Relaxed point defects in AuAgSc2O4 (Pbcm)

Each is one defect in a periodic cell, named by the atoms that it adds and removes. Nearby atoms may have rearranged, and its site needn't be the most stable one. Unless it was free, the lattice is the bulk crystal's, which may come from another functional.

O in place of one Sc atom (Ag16Au16O65Sc31, charge -5), loosely relaxed in r2SCAN+rVV10:
128
Lattice="-12.7942 0 0 -6.3971 -11.0912 0 -6.3971 0 12.3015" pbc="T T T"
Sc -13.574 -4.145 0.008
Sc -3.957 -4.149 0.01
Sc -16.548 -9.797 0.295
Sc -8.802 -1.234 0.293
Sc -11.781 -1.271 0.396
O -14.697 -10.42 0.825
O -8.777 -10.608 0.913
O -8.774 -5.119 0.941
O -10.414 -7.873 1.001
O -16.799 -7.821 1.049
O -7.216 -7.823 0.996
O -15.17 -5.051 0.979
O -11.968 -5.097 0.982
O -5.606 -5.084 1.039
O -10.362 -2.68 1
O -3.976 -2.323 0.987
O -18.672 -10.383 1.064
O -13.605 -7.566 1.115
O -7.143 -2.355 1.098
O -13.574 -2.294 1.082
O -11.718 -10.768 1.156
O -10.291 -0.429 1.678
Ag -14.85 -10.476 2.928
Ag -8.78 -10.602 3.005
Au -7.23 -7.804 3.017
Ag -15.143 -5.074 3.04
Au -11.953 -5.072 3.009
Ag -8.788 -5.083 3.018
Au -11.858 -10.66 3.118
Au -18.557 -10.48 3.076
Ag -10.428 -7.871 3.066
Ag -16.794 -7.814 3.086
Au -13.594 -7.741 3.078
Au -5.582 -5.07 3.054
Ag -10.339 -2.417 3.07
Au -13.595 -2.294 3.093
Au -7.157 -2.319 3.104
Ag -4.002 -2.279 3.061
O -18.38 -10.627 5.107
O -15.148 -10.614 5.083
O -8.806 -10.626 5.136
O -16.784 -7.824 5.147
O -13.568 -7.828 5.123
O -7.185 -7.801 5.072
O -15.168 -5.066 5.135
O -11.988 -5.062 5.078
O -8.766 -5.067 5.129
O -5.591 -5.051 5.098
O -13.574 -2.28 5.126
O -7.148 -2.278 5.138
O -11.966 -10.62 5.164
O -10.39 -7.853 5.157
O -10.4 -2.289 5.159
O -4 -2.276 5.166
Sc -19.995 -9.685 6.067
Sc -16.748 -9.692 6.076
Sc -13.6 -9.691 6.103
Sc -18.367 -6.915 6.134
Sc -15.193 -6.911 6.14
Sc -11.959 -6.912 6.137
Sc -8.802 -6.913 6.134
Sc -16.757 -4.13 6.121
Sc -13.593 -4.137 6.128
Sc -10.361 -4.134 6.108
Sc -7.203 -4.135 6.143
Sc -8.8 -1.352 6.097
Sc -10.352 -9.688 6.191
Sc -15.197 -1.352 6.168
Sc -11.964 -1.36 6.17
Sc -5.556 -1.36 6.22
O -21.531 -8.754 7.124
O -18.389 -8.776 7.111
O -15.176 -8.763 7.104
O -16.79 -5.974 7.114
O -10.388 -5.974 7.126
O -15.168 -3.22 7.128
O -8.776 -3.202 7.123
O -10.373 -0.419 7.113
O -11.994 -8.76 7.17
O -13.573 -5.984 7.169
O -7.179 -5.989 7.161
O -18.377 -3.238 7.194
O -11.983 -3.233 7.177
O -16.772 -0.438 7.206
O -13.575 -0.412 7.154
O -7.197 -0.439 7.191
Ag -21.601 -8.788 9.211
Au -18.337 -8.764 9.156
Ag -15.202 -8.76 9.182
Au -11.984 -8.751 9.213
Au -19.994 -5.991 9.199
Ag -16.819 -6.036 9.188
Au -13.59 -5.994 9.211
Ag -10.395 -6 9.226
Au -18.376 -3.206 9.243
Ag -15.137 -3.185 9.216
Au -11.949 -3.25 9.228
Ag -8.754 -3.208 9.218
Au -13.611 -0.559 9.209
Au -7.17 -0.475 9.244
Ag -10.422 -0.443 9.193
Ag -16.774 -0.433 9.332
O -18.247 -8.713 11.129
O -15.234 -8.739 11.234
O -12.015 -8.736 11.213
O -21.891 -8.646 11.188
O -16.807 -6.087 11.237
O -19.98 -5.982 11.206
O -13.579 -6.014 11.226
O -11.958 -3.27 11.248
O -18.417 -3.187 11.249
O -13.613 -0.824 11.154
O -10.393 -0.48 11.247
O -10.42 -5.963 11.297
O -15.145 -3.245 11.264
O -8.761 -3.219 11.287
O -7.137 -0.518 11.256
O -16.791 -0.455 11.396
Sc -13.629 -9.7 12.096
Sc -16.766 -4.195 12.08
Sc -21.58 -7.02 12.235
Sc -16.865 -9.715 12.267
Sc -18.435 -7.037 12.272
Sc -11.947 -6.968 12.277
Sc -15.235 -6.947 12.289
Sc -13.623 -4.14 12.258
Sc -8.799 -1.362 12.298
Sc -12.038 -1.301 12.276

O in place of one Sc atom (Ag16Au16O65Sc31, charge -2, atomic moments summing to 0.9 μB), loosely relaxed in r2SCAN+rVV10:
128
Lattice="-12.7942 0 0 -6.3971 -11.0912 0 -6.3971 0 12.3015" pbc="T T T"
Sc -10.455 -9.715 0.001
Sc -13.604 -4.19 0.019
Sc -10.365 -4.175 0
Sc -3.974 -4.16 0.007
Sc -2.434 -1.392 0.008
Sc -5.62 -1.304 0.01
Sc -16.679 -9.736 0.101
Sc -15.157 -7.006 0.1
O -8.762 -10.653 0.983
O -18.406 -10.643 1.046
O -16.832 -7.855 1.046
O -10.389 -7.865 1.016
O -7.178 -7.85 1.036
O -15.187 -5.075 1.019
O -8.767 -5.102 1.004
O -11.97 -5.047 1.05
O -10.418 -2.352 0.986
O -13.575 -2.319 1.047
O -4 -2.332 0.997
O -11.81 -10.729 1.146
O -5.606 -5.096 1.056
O -7.182 -2.33 1.069
O -15.428 -10.88 1.215
O -13.505 -7.469 1.256
Ag -8.776 -10.66 3.032
Au -7.182 -7.841 3.045
Au -11.935 -10.655 3.113
Au -18.374 -10.649 3.06
Ag -16.802 -7.863 3.106
Ag -10.437 -7.869 3.071
Ag -15.167 -5.085 3.087
Au -11.96 -5.068 3.072
Ag -8.752 -5.079 3.065
Au -5.588 -5.085 3.076
Au -13.586 -2.325 3.069
Ag -10.414 -2.339 3.058
Au -7.186 -2.316 3.084
Ag -4.024 -2.32 3.067
Ag -15.25 -10.773 3.181
Au -13.553 -7.701 3.194
O -21.58 -10.676 5.1
O -18.338 -10.654 5.089
O -12.027 -10.625 5.15
O -10.419 -7.851 5.145
O -7.154 -7.828 5.069
O -11.987 -5.094 5.119
O -8.774 -5.077 5.142
O -5.592 -5.086 5.114
O -13.573 -2.322 5.106
O -7.18 -2.313 5.12
O -15.147 -10.628 5.219
O -16.776 -7.873 5.179
O -13.571 -7.879 5.211
O -15.172 -5.106 5.17
O -16.793 -2.329 5.157
O -10.388 -2.327 5.15
Sc -19.981 -9.725 6.033
Sc -10.363 -9.719 6.092
Sc -8.801 -6.933 6.091
Sc -16.76 -9.709 6.191
Sc -13.59 -9.712 6.241
Sc -18.36 -6.943 6.165
Sc -15.202 -6.942 6.189
Sc -11.956 -6.94 6.205
Sc -16.76 -4.167 6.155
Sc -13.6 -4.166 6.15
Sc -10.366 -4.168 6.156
Sc -7.202 -4.166 6.158
Sc -15.199 -1.394 6.153
Sc -11.965 -1.4 6.155
Sc -8.803 -1.4 6.168
Sc -5.566 -1.393 6.153
O -8.736 -8.799 7.008
O -18.429 -8.812 7.144
O -15.17 -3.235 7.148
O -3.989 -0.453 7.135
O -13.575 -0.444 7.142
O -15.186 -8.78 7.196
O -11.943 -8.799 7.222
O -19.985 -6.026 7.182
O -16.799 -6.004 7.162
O -13.574 -6.003 7.211
O -10.363 -6.011 7.157
O -18.386 -3.25 7.193
O -11.988 -3.25 7.196
O -8.776 -3.244 7.155
O -10.399 -0.478 7.152
O -7.175 -0.504 7.218
Ag -21.542 -8.701 9.027
Au -18.332 -8.769 9.18
Au -20 -6.018 9.225
Ag -16.823 -6.01 9.246
Au -13.59 -6.004 9.241
Au -11.964 -3.251 9.24
Au -18.381 -3.247 9.227
Ag -15.158 -3.229 9.236
Ag -8.755 -3.245 9.239
Au -13.596 -0.541 9.183
Ag -10.434 -0.465 9.229
Au -7.194 -0.488 9.247
Ag -16.794 -0.44 9.22
Ag -15.179 -8.781 9.269
Au -11.983 -8.795 9.259
Ag -10.39 -5.986 9.251
O -22.104 -8.482 10.948
O -18.173 -8.684 11.145
O -20.004 -6.032 11.246
O -18.401 -3.251 11.245
O -13.585 -0.722 11.152
O -15.157 -8.781 11.323
O -12.021 -8.81 11.276
O -16.789 -5.999 11.312
O -13.583 -6.017 11.259
O -10.399 -5.977 11.325
O -15.184 -3.265 11.305
O -11.981 -3.266 11.261
O -8.765 -3.241 11.308
O -10.392 -0.473 11.286
O -7.182 -0.49 11.262
O -16.794 -0.436 11.288
O -21.12 -9.028 11.905
Sc -13.612 -9.714 12.3
Sc -18.4 -7.019 12.277
Sc -15.224 -6.951 12.299
Sc -11.949 -6.95 12.259
Sc -13.602 -4.153 12.292
Sc -18.345 -1.394 12.296
Sc -15.166 -1.344 12.276

O in place of one Sc atom (Ag16Au16O65Sc31, charge -4, atomic moments summing to 0.9 μB), loosely relaxed in r2SCAN+rVV10:
128
Lattice="-12.7942 0 0 -6.3971 -11.0912 0 -6.3971 0 12.3015" pbc="T T T"
Sc -13.617 -4.176 0.007
Sc -3.982 -4.161 0.004
Sc -11.925 -1.356 0.12
Sc -16.597 -9.777 0.221
Sc -8.802 -1.253 0.212
O -14.674 -10.383 0.707
O -8.78 -10.63 0.935
O -18.588 -10.565 1.03
O -10.412 -7.87 1.008
O -7.21 -7.852 1.016
O -15.197 -5.062 0.985
O -11.99 -5.081 1.007
O -8.791 -5.104 0.971
O -5.625 -5.091 1.04
O -10.475 -2.515 0.975
O -4.003 -2.332 0.981
O -16.815 -7.842 1.052
O -13.604 -7.561 1.132
O -13.616 -2.314 1.051
O -7.166 -2.342 1.087
O -11.725 -10.766 1.156
O -9.895 -0.236 1.764
Ag -14.66 -10.332 2.908
Au -18.516 -10.595 3.048
Ag -8.768 -10.62 3.023
Au -7.212 -7.834 3.036
Au -11.959 -5.062 3.033
Ag -8.781 -5.077 3.043
Ag -10.441 -2.323 3.045
Au -11.826 -10.66 3.125
Ag -10.418 -7.863 3.074
Ag -16.806 -7.806 3.091
Au -13.569 -7.697 3.101
Ag -15.162 -5.066 3.052
Au -5.587 -5.076 3.057
Au -13.608 -2.309 3.072
Au -7.164 -2.321 3.094
Ag -4.005 -2.301 3.056
O -21.59 -10.624 5.139
O -18.381 -10.62 5.084
O -15.127 -10.599 5.093
O -16.777 -7.822 5.149
O -13.559 -7.824 5.139
O -7.177 -7.813 5.08
O -15.164 -5.068 5.146
O -11.985 -5.063 5.092
O -8.767 -5.067 5.138
O -5.586 -5.057 5.1
O -13.577 -2.29 5.11
O -10.395 -2.297 5.136
O -7.143 -2.284 5.124
O -11.963 -10.608 5.163
O -10.39 -7.852 5.163
O -16.787 -2.288 5.158
Sc -19.988 -9.689 6.09
Sc -16.736 -9.697 6.068
Sc -13.598 -9.687 6.136
Sc -18.36 -6.917 6.143
Sc -8.799 -6.915 6.136
Sc -16.752 -4.135 6.133
Sc -13.591 -4.138 6.14
Sc -10.359 -4.132 6.124
Sc -7.199 -4.137 6.144
Sc -11.958 -1.362 6.143
Sc -8.797 -1.346 6.074
Sc -10.346 -9.688 6.191
Sc -15.191 -6.911 6.156
Sc -11.953 -6.91 6.158
Sc -15.196 -1.359 6.159
Sc -5.549 -1.362 6.196
O -21.527 -8.755 7.128
O -18.379 -8.784 7.116
O -15.179 -8.76 7.121
O -16.788 -5.977 7.129
O -10.379 -5.972 7.136
O -15.166 -3.217 7.141
O -8.772 -3.194 7.116
O -13.567 -0.426 7.145
O -10.373 -0.427 7.097
O -11.982 -8.759 7.196
O -19.97 -5.992 7.166
O -13.57 -5.983 7.187
O -18.376 -3.234 7.187
O -11.98 -3.222 7.177
O -7.19 -0.451 7.179
O -16.77 -0.443 7.195
Ag -21.599 -8.78 9.208
Au -18.328 -8.763 9.16
Ag -15.194 -8.764 9.201
Au -11.978 -8.769 9.242
Au -19.995 -5.997 9.202
Ag -16.822 -6.02 9.21
Au -13.595 -5.998 9.225
Ag -10.391 -6.004 9.231
Au -11.958 -3.25 9.225
Au -18.388 -3.22 9.226
Ag -15.158 -3.189 9.24
Ag -8.769 -3.211 9.208
Au -13.61 -0.564 9.192
Au -7.191 -0.477 9.217
Ag -10.429 -0.443 9.181
Ag -16.756 -0.421 9.307
O -18.234 -8.701 11.134
O -13.617 -0.82 11.142
O -21.898 -8.639 11.184
O -19.992 -5.999 11.213
O -13.592 -6.018 11.243
O -11.982 -3.274 11.245
O -18.439 -3.208 11.234
O -10.409 -0.472 11.242
O -7.177 -0.517 11.23
O -12.01 -8.782 11.252
O -15.207 -8.75 11.261
O -16.809 -6.045 11.268
O -10.432 -5.978 11.302
O -15.189 -3.23 11.306
O -8.785 -3.233 11.279
O -16.8 -0.455 11.379
Sc -13.631 -9.708 12.181
Sc -16.782 -4.185 12.186
Sc -16.863 -9.712 12.269
Sc -21.59 -7.023 12.255
Sc -18.434 -7.032 12.277
Sc -11.956 -6.97 12.273
Sc -15.24 -6.946 12.294
Sc -13.633 -4.138 12.26
Sc -8.842 -1.379 12.29
Sc -12.041 -1.304 12.274

O in place of one Au atom (Ag16Au15O65Sc32, charge -1), loosely relaxed in r2SCAN+rVV10:
128
Lattice="-12.7942 0 0 -6.3971 -11.0912 0 -6.3971 0 12.3015" pbc="T T T"
Sc -10.383 -9.708 0.002
Sc -11.98 -6.935 0.003
Sc -8.819 -6.928 0.014
Sc -13.621 -4.173 0.003
Sc -3.977 -4.165 0
Sc -11.973 -1.415 0
Sc -8.811 -1.381 0.023
Sc -5.577 -1.388 0.001
Sc -2.421 -1.384 0.024
Sc -16.797 -9.744 0.234
O -15.039 -10.664 1.004
O -11.99 -10.625 1.037
O -8.802 -10.622 0.987
O -13.585 -7.858 1.033
O -10.408 -7.861 1
O -7.197 -7.861 1.036
O -16.803 -7.795 1.013
O -15.185 -5.097 0.99
O -12 -5.085 1.043
O -8.782 -5.087 0.996
O -5.609 -5.079 1.037
O -13.594 -2.331 1.046
O -10.407 -2.342 0.996
O -7.179 -2.324 1.045
O -4.01 -2.323 1
O -18.62 -10.682 1.074
O -17.495 -10.5 2.026
Ag -15.034 -10.676 3.082
Au -11.964 -10.626 3.076
Ag -8.817 -10.628 3.07
Au -13.601 -7.858 3.068
Ag -10.419 -7.871 3.084
Au -7.213 -7.868 3.066
Ag -16.827 -7.802 3.086
Ag -15.172 -5.107 3.073
Au -11.986 -5.083 3.076
Ag -8.78 -5.087 3.078
Au -5.595 -5.081 3.069
Au -13.601 -2.305 3.073
Ag -10.403 -2.329 3.072
Au -7.194 -2.322 3.078
Ag -4.022 -2.318 3.08
O -11.996 -10.623 5.114
O -13.59 -7.854 5.104
O -7.204 -7.84 5.094
O -12.007 -5.083 5.108
O -5.61 -5.071 5.101
O -13.609 -2.313 5.098
O -10.402 -2.319 5.145
O -7.187 -2.307 5.109
O -21.604 -10.639 5.152
O -18.416 -10.623 5.18
O -15.176 -10.642 5.153
O -16.81 -7.853 5.151
O -10.412 -7.873 5.165
O -15.187 -5.089 5.154
O -8.792 -5.093 5.157
O -4.021 -2.316 5.158
Sc -19.977 -9.729 6.099
Sc -16.825 -9.734 6.086
Sc -18.379 -6.933 6.142
Sc -16.775 -4.161 6.147
Sc -7.224 -4.159 6.146
Sc -11.984 -1.331 6.09
Sc -13.626 -9.704 6.157
Sc -10.369 -9.706 6.187
Sc -15.226 -6.941 6.15
Sc -11.98 -6.937 6.153
Sc -8.822 -6.945 6.162
Sc -13.615 -4.15 6.154
Sc -10.384 -4.15 6.151
Sc -15.223 -1.385 6.154
Sc -8.825 -1.386 6.152
Sc -5.581 -1.382 6.159
O -15.195 -8.779 7.135
O -16.811 -5.998 7.147
O -10.414 -6 7.146
O -15.193 -3.234 7.15
O -8.788 -3.233 7.149
O -21.578 -8.776 7.167
O -18.406 -8.754 7.192
O -12.011 -8.783 7.217
O -19.99 -6.008 7.192
O -13.594 -6.014 7.193
O -18.404 -3.242 7.197
O -12.007 -3.234 7.187
O -13.622 -0.484 7.194
O -10.388 -0.471 7.152
O -7.191 -0.468 7.202
O -4.017 -0.464 7.181
Au -18.385 -8.765 9.213
Ag -15.188 -8.765 9.205
Au -20.005 -6.009 9.222
Ag -16.821 -6.001 9.226
Au -13.607 -6.011 9.223
Ag -10.425 -5.994 9.219
Au -18.384 -3.24 9.224
Ag -15.17 -3.225 9.227
Au -11.984 -3.24 9.216
Ag -8.776 -3.225 9.229
Au -13.613 -0.482 9.216
Ag -10.415 -0.466 9.224
Au -7.203 -0.469 9.232
Ag -21.604 -8.795 9.252
Au -11.98 -8.783 9.255
Ag -16.815 -0.427 9.279
O -18.379 -8.775 11.243
O -13.572 -0.493 11.24
O -21.623 -8.802 11.339
O -15.207 -8.754 11.283
O -11.979 -8.798 11.291
O -19.984 -6.018 11.251
O -16.801 -6.005 11.308
O -13.593 -6.016 11.254
O -10.409 -5.995 11.291
O -18.402 -3.249 11.256
O -15.181 -3.228 11.304
O -11.995 -3.241 11.252
O -8.786 -3.226 11.31
O -10.403 -0.462 11.303
O -7.196 -0.482 11.264
O -16.806 -0.436 11.377
Sc -20.009 -9.707 12.242
Sc -13.647 -9.684 12.238
Sc -21.619 -6.952 12.284
Sc -11.971 -6.94 12.292
Sc -16.766 -4.165 12.3
Sc -13.608 -4.161 12.287

O in place of one Au atom (Ag16Au15O65Sc32, charge -3), relaxed in r2SCAN+rVV10:
128
Lattice="-12.7942 0 0 -6.3971 -11.0912 0 -6.3971 0 12.3015" pbc="T T T"
Sc -13.631 -4.163 0.01
Sc -10.399 -4.155 0.01
Sc -7.234 -4.17 0.013
Sc -3.997 -4.179 0.013
O -15.135 -10.695 0.985
O -11.993 -10.624 1
O -8.84 -10.638 0.954
O -13.614 -7.876 1.041
O -10.425 -7.89 0.971
O -7.207 -7.869 1.045
O -16.836 -7.788 1.01
O -15.2 -5.098 0.995
O -8.811 -5.114 1
O -5.63 -5.084 1.04
O -13.628 -2.325 1.04
O -10.417 -2.316 1.013
O -7.199 -2.327 1.028
O -4.035 -2.318 0.984
O -18.593 -10.726 1.077
O -12.016 -5.101 1.051
Sc -16.899 -9.78 1.493
Au -11.874 -10.618 3.035
Ag -8.756 -10.634 3.032
Ag -10.417 -7.881 3.047
Ag -14.646 -10.921 3.072
Au -13.606 -7.862 3.071
Au -7.226 -7.836 3.07
Ag -16.777 -7.274 3.101
Au -11.987 -5.099 3.076
Ag -8.805 -5.108 3.076
Ag -15.084 -4.999 3.078
Au -5.654 -5.023 3.078
Au -7.175 -2.412 3.063
Au -13.632 -2.335 3.062
Ag -10.4 -2.348 3.08
Ag -4.022 -2.315 3.055
O -16.752 -9.719 3.387
O -18.564 -10.728 5.099
O -11.975 -10.634 5.073
O -8.808 -10.649 5.112
O -13.6 -7.858 5.104
O -10.407 -7.86 5.124
O -7.188 -7.839 5.097
O -12.005 -5.084 5.104
O -5.618 -5.075 5.118
O -7.185 -2.354 5.101
O -16.806 -2.337 5.13
O -13.602 -2.342 5.087
O -15.008 -10.761 5.16
O -16.818 -7.686 5.18
O -15.177 -5.09 5.166
O -8.792 -5.097 5.154
O -10.391 -2.339 5.15
Sc -16.811 -9.755 5.479
Sc -19.971 -9.741 6.109
Sc -10.369 -9.717 6.126
Sc -8.817 -6.954 6.142
Sc -11.985 -6.949 6.123
Sc -16.776 -4.17 6.142
Sc -15.213 -1.39 6.112
Sc -5.582 -1.393 6.109
Sc -11.982 -1.341 6.117
Sc -13.63 -9.719 6.196
Sc -18.377 -6.958 6.23
Sc -15.23 -6.96 6.213
Sc -13.612 -4.158 6.162
Sc -10.385 -4.161 6.15
Sc -7.215 -4.172 6.158
Sc -8.824 -1.387 6.209
O -10.402 -0.403 7.036
O -18.387 -8.813 7.12
O -15.237 -8.825 7.051
O -8.805 -8.788 7.123
O -10.416 -6.02 7.13
O -15.192 -3.227 7.139
O -4.012 -0.467 7.118
O -11.977 -8.791 7.165
O -16.807 -5.962 7.199
O -13.572 -6.018 7.198
O -7.224 -6.014 7.21
O -12 -3.25 7.196
O -8.792 -3.263 7.164
O -18.394 -3.237 7.193
O -13.641 -0.502 7.194
O -7.138 -0.506 7.206
Ag -15.243 -8.822 9.142
Ag -10.441 -0.4 9.129
Ag -21.614 -8.79 9.193
Au -18.374 -8.8 9.15
Au -12.039 -8.769 9.198
Au -20.017 -6.012 9.238
Au -13.619 -6.007 9.225
Ag -10.436 -6.017 9.205
Au -18.392 -3.254 9.229
Ag -15.197 -3.231 9.221
Au -11.993 -3.248 9.222
Ag -8.793 -3.246 9.237
Au -13.631 -0.491 9.206
Au -7.208 -0.501 9.218
Ag -16.83 -0.438 9.201
Ag -16.829 -5.987 9.26
O -18.405 -8.778 11.198
O -15.222 -8.773 11.243
O -21.468 -8.689 11.217
O -12.179 -8.707 11.184
O -16.835 -0.627 11.23
O -13.586 -0.492 11.226
O -10.428 -0.489 11.237
O -7.249 -0.503 11.23
O -19.988 -6.002 11.262
O -16.826 -6.011 11.323
O -13.628 -5.998 11.251
O -10.43 -5.987 11.28
O -18.424 -3.28 11.259
O -15.201 -3.271 11.302
O -12.017 -3.255 11.252
O -8.811 -3.247 11.306
Sc -20.085 -9.701 12.207
Sc -16.791 -9.719 12.219
Sc -21.647 -6.989 12.24
Sc -11.993 -6.992 12.223
Sc -15.274 -1.362 12.212
Sc -13.581 -9.732 12.266
Sc -18.403 -6.958 12.296
Sc -15.225 -6.965 12.283
Sc -12.001 -1.387 12.285
Sc -8.837 -1.391 12.292
Sc -18.379 -1.338 12.282

O in place of one Au atom (Ag16Au15O65Sc32, charge -2, atomic moments summing to 1 μB), loosely relaxed in r2SCAN+rVV10:
128
Lattice="-12.7942 0 0 -6.3971 -11.0912 0 -6.3971 0 12.3015" pbc="T T T"
Sc -12.006 -6.961 0.002
Sc -13.629 -4.163 0.011
Sc -10.402 -4.166 0.01
Sc -7.236 -4.174 0.009
Sc -3.997 -4.177 0.011
Sc -11.981 -1.339 0.002
O -15.08 -10.747 1.035
O -12.001 -10.628 1.005
O -8.841 -10.64 0.962
O -13.62 -7.884 1.038
O -10.428 -7.898 0.974
O -7.211 -7.862 1.043
O -16.856 -7.743 1.038
O -15.202 -5.104 0.996
O -8.811 -5.116 1.001
O -5.633 -5.079 1.045
O -13.626 -2.327 1.042
O -10.409 -2.324 1.008
O -7.194 -2.334 1.035
O -4.034 -2.319 0.984
O -18.565 -10.709 1.104
O -12.019 -5.104 1.051
Sc -16.847 -9.76 1.288
Au -11.935 -10.622 3.042
Ag -8.773 -10.639 3.038
Ag -14.8 -11.009 3.096
Au -13.595 -7.858 3.068
Ag -10.422 -7.89 3.055
Au -7.243 -7.836 3.068
Ag -16.967 -7.365 3.108
Ag -15.12 -5.061 3.075
Au -11.992 -5.099 3.076
Ag -8.811 -5.115 3.077
Au -5.642 -5.013 3.078
Ag -10.413 -2.382 3.074
Au -7.154 -2.409 3.066
Au -13.636 -2.333 3.062
Ag -4.006 -2.306 3.061
O -16.552 -9.611 3.261
O -15.017 -10.767 5.133
O -18.51 -10.688 5.055
O -11.983 -10.629 5.084
O -8.808 -10.644 5.118
O -13.598 -7.86 5.102
O -10.405 -7.866 5.137
O -7.187 -7.826 5.094
O -12.005 -5.082 5.105
O -5.615 -5.07 5.115
O -16.805 -2.325 5.139
O -13.603 -2.329 5.085
O -10.38 -2.337 5.142
O -7.181 -2.343 5.103
O -16.834 -7.688 5.152
O -15.18 -5.09 5.16
O -8.791 -5.097 5.155
Sc -16.789 -9.737 5.556
Sc -19.962 -9.729 6.077
Sc -11.985 -6.946 6.124
Sc -16.773 -4.161 6.144
Sc -15.21 -1.383 6.129
Sc -5.576 -1.388 6.131
Sc -11.972 -1.329 6.077
Sc -13.614 -9.711 6.193
Sc -10.363 -9.714 6.15
Sc -8.817 -6.954 6.15
Sc -18.386 -6.947 6.242
Sc -15.223 -6.948 6.196
Sc -10.386 -4.16 6.15
Sc -7.216 -4.169 6.155
Sc -13.609 -4.149 6.156
Sc -8.824 -1.399 6.224
O -15.26 -8.834 7.027
O -10.399 -0.384 7.028
O -18.36 -8.821 7.107
O -8.784 -8.79 7.137
O -10.418 -6.017 7.13
O -15.188 -3.225 7.138
O -4.009 -0.463 7.142
O -11.987 -8.788 7.183
O -16.803 -5.969 7.188
O -13.58 -6.017 7.191
O -7.221 -6.009 7.212
O -8.791 -3.261 7.166
O -18.396 -3.238 7.197
O -11.999 -3.229 7.185
O -13.613 -0.482 7.171
O -7.154 -0.493 7.209
Au -18.37 -8.806 9.142
Ag -15.241 -8.826 9.136
Ag -10.443 -0.407 9.128
Ag -21.632 -8.809 9.226
Au -12.028 -8.776 9.222
Au -20.019 -6.019 9.24
Au -13.624 -6.011 9.218
Ag -10.438 -6.013 9.203
Au -18.392 -3.249 9.234
Ag -15.192 -3.234 9.217
Au -11.993 -3.24 9.214
Ag -8.792 -3.245 9.24
Au -13.616 -0.482 9.19
Au -7.21 -0.491 9.227
Ag -16.831 -0.417 9.235
Ag -16.828 -5.993 9.255
O -18.412 -8.782 11.193
O -15.214 -8.779 11.246
O -12.143 -8.728 11.218
O -13.636 -6.001 11.245
O -12.019 -3.258 11.247
O -13.588 -0.494 11.214
O -10.428 -0.491 11.239
O -7.236 -0.497 11.24
O -21.537 -8.739 11.282
O -19.994 -6.012 11.264
O -16.832 -6.017 11.319
O -10.431 -5.989 11.277
O -18.421 -3.268 11.264
O -15.204 -3.278 11.296
O -8.81 -3.249 11.31
O -16.826 -0.568 11.285
Sc -20.063 -9.707 12.201
Sc -16.787 -9.724 12.221
Sc -21.642 -6.979 12.235
Sc -12.01 -6.974 12.205
Sc -15.261 -1.389 12.196
Sc -13.583 -9.732 12.284
Sc -15.234 -6.967 12.284
Sc -11.998 -1.392 12.281
Sc -8.833 -1.391 12.292
